Relaxed surfaces of SrLa4Pt4 (I4/m)

Miller indices refer to the conventional cell with roughly a = 9.7 Å, c = 5.9 Å. A slab's termination, or an adsorbate's site, needn't be the most stable one. Unless it was free, the lattice is the bulk crystal's, which may come from another functional.

A (001) slab with H added as an adsorbate (1 H, 12 La, 12 Pt and 3 Sr atoms), relaxed in RPBE with the first 18 atoms held:
28
Lattice="9.8153 0 0 0 9.8153 0 0 0 21.6492" pbc="T T F"
Sr 0 0 6.448
Pt 6.763 1.118 6.609
Pt 1.118 3.053 6.609
Pt 8.697 6.763 6.609
Pt 3.053 8.697 6.609
La 3.829 1.688 6.698
La 8.127 3.829 6.698
La 1.688 5.986 6.698
La 5.986 8.127 6.698
La 6.678 1.088 9.575
Pt 3.81 1.864 9.575
La 1.088 3.137 9.575
Pt 7.952 3.81 9.575
Sr 4.908 4.908 9.575
Pt 1.864 6.006 9.575
La 8.727 6.678 9.575
Pt 6.006 7.952 9.575
La 3.137 8.727 9.575
Pt 6.766 1.099 12.548
La 3.839 1.662 12.463
Pt 1.083 3.023 12.549
La 8.094 3.79 12.454
La 1.614 5.983 12.498
Pt 8.636 6.718 12.531
La 5.919 8.128 12.454
Pt 3.032 8.718 12.657
Sr -0.001 9.751 12.792
H 1.919 8.156 13.878

A (001) slab with H added as an adsorbate (1 H, 12 La, 12 Pt and 3 Sr atoms), relaxed in RPBE with the first 18 atoms held:
28
Lattice="9.8153 0 0 0 9.8153 0 0 0 21.6492" pbc="T T F"
Sr 0 0 6.448
Pt 6.763 1.118 6.609
Pt 1.118 3.053 6.609
Pt 8.697 6.763 6.609
Pt 3.053 8.697 6.609
La 3.829 1.688 6.698
La 8.127 3.829 6.698
La 1.688 5.986 6.698
La 5.986 8.127 6.698
La 6.678 1.088 9.575
Pt 3.81 1.864 9.575
La 1.088 3.137 9.575
Pt 7.952 3.81 9.575
Sr 4.908 4.908 9.575
Pt 1.864 6.006 9.575
La 8.727 6.678 9.575
Pt 6.006 7.952 9.575
La 3.137 8.727 9.575
La 6.029 8.178 12.447
La 3.812 1.733 12.478
La 8.119 3.855 12.481
La 1.692 6.028 12.454
Pt 8.706 6.784 12.548
Pt 3.043 8.731 12.542
Pt 6.733 1.173 12.599
Pt 1.122 3.091 12.553
Sr 9.77 0.027 12.696
H 6.098 2.544 13.55

A (001) slab with H added as an adsorbate (1 H, 12 La, 12 Pt and 3 Sr atoms), relaxed in RPBE with the first 18 atoms held:
28
Lattice="9.8153 0 0 0 9.8153 0 0 0 21.6492" pbc="T T F"
Sr 0 0 6.448
Pt 6.763 1.118 6.609
Pt 1.118 3.053 6.609
Pt 8.697 6.763 6.609
Pt 3.053 8.697 6.609
La 3.829 1.688 6.698
La 8.127 3.829 6.698
La 1.688 5.986 6.698
La 5.986 8.127 6.698
La 6.678 1.088 9.575
Pt 3.81 1.864 9.575
La 1.088 3.137 9.575
Pt 7.952 3.81 9.575
Sr 4.908 4.908 9.575
Pt 1.864 6.006 9.575
La 8.727 6.678 9.575
Pt 6.006 7.952 9.575
La 3.137 8.727 9.575
H 4.908 4.908 12.303
La 3.889 1.824 12.422
La 7.991 3.889 12.422
La 1.824 5.926 12.422
La 5.926 7.991 12.422
Pt 6.763 1.09 12.533
Pt 1.09 3.053 12.533
Pt 8.725 6.763 12.533
Pt 3.053 8.725 12.533
Sr 0 0 12.704

A (001) slab with CO added as an adsorbate (1 C, 12 La, 1 O, 12 Pt and 3 Sr atoms), relaxed in RPBE with the first 18 atoms held:
29
Lattice="9.8153 0 0 0 9.8153 0 0 0 21.6492" pbc="T T F"
Sr 0 0 6.448
Pt 6.763 1.118 6.609
Pt 1.118 3.053 6.609
Pt 8.697 6.763 6.609
Pt 3.053 8.697 6.609
La 3.829 1.688 6.698
La 8.127 3.829 6.698
La 1.688 5.986 6.698
La 5.986 8.127 6.698
La 6.678 1.088 9.575
Pt 3.81 1.864 9.575
La 1.088 3.137 9.575
Pt 7.952 3.81 9.575
Sr 4.908 4.908 9.575
Pt 1.864 6.006 9.575
La 8.727 6.678 9.575
Pt 6.006 7.952 9.575
La 3.137 8.727 9.575
La 3.779 1.905 12.433
La 2.47 5.815 12.45
Pt 6.741 1.13 12.508
Pt 1.029 3.09 12.494
La 7.396 4.101 12.45
O 4.609 4.173 12.472
C 5.113 5.466 12.468
Pt 8.884 6.694 12.485
La 5.947 7.697 12.5
Pt 2.973 8.761 12.519
Sr 9.769 0.019 12.598

A (001) slab (12 La, 12 Pt and 3 Sr atoms), relaxed in RPBE with the first 18 atoms held:
27
Lattice="9.8153 0 0 0 9.8153 0 0 0 21.6492" pbc="T T F"
Sr 0 0 6.448
Pt 6.763 1.118 6.609
Pt 1.118 3.053 6.609
Pt 8.697 6.763 6.609
Pt 3.053 8.697 6.609
La 3.829 1.688 6.698
La 8.127 3.829 6.698
La 1.688 5.986 6.698
La 5.986 8.127 6.698
La 6.678 1.088 9.575
Pt 3.81 1.864 9.575
La 1.088 3.137 9.575
Pt 7.952 3.81 9.575
Sr 4.908 4.908 9.575
Pt 1.864 6.006 9.575
La 8.727 6.678 9.575
Pt 6.006 7.952 9.575
La 3.137 8.727 9.575
Pt 6.764 1.122 12.546
La 3.833 1.69 12.453
Pt 1.126 3.054 12.545
La 8.128 3.83 12.453
La 1.689 5.985 12.454
Pt 8.69 6.764 12.546
La 5.983 8.128 12.453
Pt 3.051 8.696 12.545
Sr -0.001 0.002 12.717
